Relaxed structures: C2/m Gd3BiO3(100) on I-42d CuInSe2(110)

2 cells of Gd3BiO3(100) on 2 of CuInSe2(110), with [010] along [1-10]; the film is strained by +4.0% and −1.5% in the plane and −1.9% along its normal. The learned potential PET-MAD placed the film on the substrate, for up to three pairs of terminations. DFT then relaxed up to 6 Å on each side of the interface, with the rest of the substrate held and the rest of the film rigid, and the same atoms of each slab alone.

The interface (16 Bi, 22 Cu, 48 Gd, 22 In, 48 O and 44 Se atoms), relaxed in r2SCAN+rVV10:
200
Lattice="4.7131 6.689 0 -9.4933 6.689 0 0 0 57.6" pbc="T T F"
Se -6.941 7.616 6.885
Se 0.162 7.616 6.885
Se -2.388 4.078 7.052
Se -4.778 10.767 7.052
In -9.012 6.515 7.756
In -1.908 6.515 7.756
Cu -6.826 9.763 7.773
Cu 0.277 9.763 7.773
Cu -6.184 6.815 8.994
Cu 0.919 6.815 8.994
Se -5.91 4.343 9.097
Se 1.193 4.343 9.097
In -1.187 3.265 9.199
In -3.577 9.954 9.199
Se -3.761 7.378 9.329
Se 3.342 7.378 9.329
Se -7.209 7.451 11.098
Se -0.106 7.451 11.098
In -4.744 3.377 11.221
In 2.359 3.377 11.221
Cu -2.399 6.683 11.205
Cu 4.705 6.683 11.205
Se -2.302 4.273 11.355
Se -4.692 10.962 11.355
Se -1.115 0.937 13.146
Se -3.506 7.626 13.146
Cu -1.195 3.345 13.269
In -5.942 6.689 13.269
In 1.161 6.689 13.269
Cu -3.585 10.034 13.269
Se 1.099 4.08 13.393
Se -1.291 10.769 13.393
Se -2.453 4.08 15.192
Se -4.843 10.769 15.192
In 0 0 15.315
Cu -4.747 3.344 15.315
Cu 2.357 3.344 15.315
In -2.39 6.689 15.315
Se -7.057 7.626 15.439
Se 0.046 7.626 15.439
Se -5.862 4.282 17.237
Se 1.241 4.282 17.237
In -1.195 3.345 17.361
Cu -5.942 6.689 17.361
Cu 1.161 6.689 17.361
In -3.585 10.034 17.361
Se -3.648 7.424 17.484
Se 3.455 7.424 17.484
Se -7.199 7.424 19.283
Se -0.096 7.424 19.283
Cu 0 0 19.407
In -4.747 3.344 19.407
In 2.357 3.344 19.407
Cu -2.39 6.689 19.407
Se -2.31 4.282 19.53
Se -4.701 10.971 19.53
Se -1.115 0.937 21.329
Se -3.506 7.626 21.329
Cu -1.195 3.345 21.452
In -5.942 6.689 21.452
In 1.161 6.689 21.452
Cu -3.585 10.034 21.452
Se 1.099 4.08 21.576
Se -1.291 10.769 21.576
Se -2.499 4.12 23.321
Cu -7.082 9.984 23.426
Se -4.819 10.761 23.385
Cu -4.778 3.387 23.534
In -9.473 6.682 23.486
In -2.428 6.729 23.553
Se -7.03 7.605 23.648
Se 0.013 7.677 23.58
Se 1.217 4.315 25.235
In -1.188 3.352 25.43
Se -5.891 4.347 25.431
Cu 1.118 6.682 25.46
Cu -5.915 6.747 25.64
Se 3.417 7.441 25.627
In -3.57 10.018 25.567
Se -3.612 7.436 25.793
Cu -9.122 6.59 27.047
Se 0.023 7.436 27.437
In 2.085 3.453 27.538
Se -2.405 4.344 27.488
Se -7.075 7.485 27.608
In -0.138 10.009 27.599
Se -4.808 11.033 27.646
Cu -2.231 6.747 27.793
O -0.119 2.588 29.873
O 2.247 5.913 29.888
Bi -3.168 7.242 30.223
Gd -1.894 3.849 30.343
Bi -5.525 3.908 30.299
Gd 0.45 7.172 30.318
Gd -6.443 7.063 30.397
Gd -4.094 10.365 30.423
Gd 3.922 7.244 30.499
Gd 1.55 3.91 30.614
O -6.045 9.269 30.869
O -3.683 12.603 30.854
O -0.238 5.171 31.088
O 2.131 8.504 31.058
O -2.47 4.239 32.521
O -0.117 7.589 32.514
O -3.759 10.166 32.742
O -6.121 6.808 32.752
Gd -4.215 5.5 32.947
Gd -1.885 8.805 32.948
Gd -8.171 5.762 33.15
Gd 1.677 8.82 33.234
Gd -5.805 9.086 33.165
Bi 0.439 2.185 33.296
Gd -0.673 5.482 33.256
Bi 2.81 5.554 33.301
O -2.743 6.935 33.923
O -0.39 10.283 33.901
O -8.155 5.749 35.422
O -5.798 9.094 35.422
Gd -0.586 0.461 36.036
Bi -1.809 3.77 36.044
Gd 1.77 3.806 36.036
Bi 0.547 7.115 36.044
Gd -2.712 6.909 36.155
Gd -0.356 10.254 36.155
Gd -6.631 7.15 36.418
Gd -4.274 10.495 36.418
O -4.731 5.832 36.47
O -2.374 9.177 36.47
O 1.144 1.718 36.841
O 3.501 5.063 36.841
O 1.219 4.137 38.203
O 3.576 7.482 38.203
Gd -2.855 2.053 38.615
O -4.754 3.37 38.559
Gd -0.498 5.398 38.615
O -2.398 6.714 38.559
Gd -4.419 5.633 38.878
Gd -2.063 8.978 38.878
Gd 0.591 2.054 39.004
Bi -7.672 5.437 38.988
Gd 2.947 5.398 39.004
Bi -5.315 8.781 38.988
O -1.332 3.455 39.616
O 1.025 6.799 39.616
O -4.435 5.631 41.107
O -2.078 8.975 41.107
Bi 1.911 3.652 41.729
Gd -6.36 7.032 41.721
Bi 4.267 6.996 41.729
Gd -4.003 10.376 41.721
Gd -1.349 3.446 41.84
Gd 1.008 6.791 41.84
Gd -2.911 7.032 42.103
Gd -0.554 10.376 42.103
O -1.011 5.713 42.155
O 1.346 9.058 42.155
O -6.986 4.944 42.526
O -4.629 8.289 42.526
O -6.911 7.363 43.888
O -4.554 10.707 43.888
O -1.034 3.251 44.244
O 1.322 6.595 44.244
Gd 0.865 1.934 44.3
Gd 3.221 5.279 44.3
Gd -3.056 2.17 44.563
Gd -0.699 5.515 44.563
Bi -3.952 5.318 44.673
Gd -5.183 8.624 44.689
Bi -1.595 8.662 44.673
Gd -2.826 11.969 44.689
O -9.462 6.681 45.301
O -7.105 10.025 45.301
O -3.061 2.177 46.794
O -0.705 5.521 46.794
Gd -5.065 3.587 47.342
Gd -2.708 6.931 47.342
Bi -6.225 6.898 47.392
Bi -3.869 10.242 47.392
Gd -9.413 6.653 47.506
Gd -7.056 9.998 47.506
Gd -1.552 3.613 47.772
Gd 0.805 6.957 47.772
O 0.361 2.267 47.953
O 2.717 5.612 47.953
O -3.305 4.85 48.112
O -0.949 8.195 48.112
O -5.535 3.916 49.538
O -3.178 7.261 49.538
O -9.192 6.499 49.87
O -6.836 9.844 49.87
Gd -7.292 5.157 50.033
Gd -4.935 8.502 50.033
Gd 0.604 2.096 50.141
Gd 2.961 5.441 50.141
Gd -3.863 5.241 50.19
Gd -1.507 8.585 50.19
Bi -2.635 1.904 50.571
Bi -0.278 5.249 50.571
O -5.631 6.49 50.796
O -3.274 9.835 50.796

The strained slab of C2/m Gd3BiO3(100) alone (16 Bi, 48 Gd and 48 O atoms), relaxed in r2SCAN+rVV10:
112
Lattice="4.7131 6.689 0 -9.4933 6.689 0 0 0 34.56" pbc="T T F"
O -0.148 2.599 6.717
O 2.208 5.944 6.717
Bi -3.073 7.159 7.145
Bi -0.716 10.504 7.145
Gd -1.954 3.871 7.364
Gd -6.264 6.908 7.44
Gd 0.402 7.216 7.364
Gd -3.908 10.253 7.441
Gd 1.551 3.905 7.489
Gd 3.908 7.249 7.489
O -6.011 9.233 7.698
O -3.655 12.577 7.698
O -0.216 5.149 8.039
O 2.14 8.494 8.039
O -2.424 4.201 9.483
O -0.068 7.545 9.483
O -6.101 6.793 9.662
O -3.744 10.137 9.662
Gd -4.194 5.447 9.872
Gd -1.837 8.791 9.872
Gd -5.813 9.091 10.071
Gd -3.456 12.436 10.071
Bi 0.476 2.167 10.197
Gd -0.658 5.458 10.242
Bi 2.832 5.511 10.197
Gd 1.698 8.804 10.243
O -2.658 6.867 10.849
O -0.301 10.211 10.849
O -5.766 9.064 12.343
O -3.409 12.408 12.343
Gd -0.554 0.431 12.957
Bi -1.777 3.74 12.966
Gd 1.802 3.776 12.957
Bi 0.58 7.085 12.966
Gd -2.68 6.879 13.077
Gd -0.323 10.224 13.077
Gd -6.598 7.12 13.339
Gd -4.242 10.464 13.339
O -4.698 5.802 13.391
O -2.342 9.146 13.391
O 1.177 1.688 13.762
O 3.533 5.032 13.762
O 1.252 4.107 15.124
O 3.608 7.451 15.124
Gd -2.823 2.023 15.536
O -4.722 3.339 15.48
Gd -0.466 5.367 15.536
O -2.366 6.684 15.48
Gd -4.387 5.603 15.8
Gd -2.03 8.947 15.8
Gd 0.623 2.024 15.925
Bi -7.639 5.406 15.91
Gd 2.98 5.368 15.925
Bi -5.283 8.751 15.91
O -1.299 3.424 16.537
O 1.057 6.769 16.537
O -4.402 5.6 18.028
O -2.046 8.945 18.028
Gd -6.327 7.001 18.643
Gd -3.971 10.346 18.643
Bi 1.943 3.622 18.651
Bi 4.3 6.966 18.651
Gd -1.316 3.416 18.762
Gd 1.04 6.761 18.762
Gd -2.878 7.001 19.024
Gd -0.522 10.346 19.024
O -0.978 5.683 19.076
O 1.378 9.028 19.076
O -6.953 4.914 19.448
O -4.597 8.258 19.448
O -6.878 7.333 20.809
O -4.522 10.677 20.809
Gd 0.897 1.904 21.221
O -1.002 3.221 21.165
Gd 3.254 5.249 21.221
O 1.355 6.565 21.165
Gd -3.023 2.14 21.485
Gd -0.667 5.484 21.485
Bi -3.919 5.288 21.595
Gd -5.15 8.594 21.61
Bi -1.563 8.632 21.595
Gd -2.794 11.938 21.61
O -9.429 6.65 22.222
O -7.073 9.995 22.222
O -3.029 2.147 23.715
O -0.672 5.491 23.715
Gd -5.032 3.557 24.263
Bi -6.193 6.867 24.313
Gd -2.676 6.901 24.263
Bi -3.836 10.212 24.313
Gd -9.38 6.623 24.428
Gd -7.024 9.968 24.428
Gd -1.519 3.582 24.694
Gd 0.837 6.927 24.694
O 0.393 2.237 24.874
O 2.75 5.582 24.874
O -3.273 4.82 25.033
O -0.916 8.164 25.033
O -5.503 3.886 26.46
O -3.146 7.231 26.46
O -9.16 6.469 26.791
O -6.803 9.813 26.791
Gd -7.259 5.127 26.954
Gd -4.903 8.471 26.954
Gd 0.637 2.066 27.062
Gd -3.831 5.211 27.112
Gd 2.993 5.411 27.062
Gd -1.474 8.555 27.112
Bi -2.602 1.874 27.492
Bi -0.246 5.219 27.492
O -5.599 6.46 27.718
O -3.242 9.805 27.718
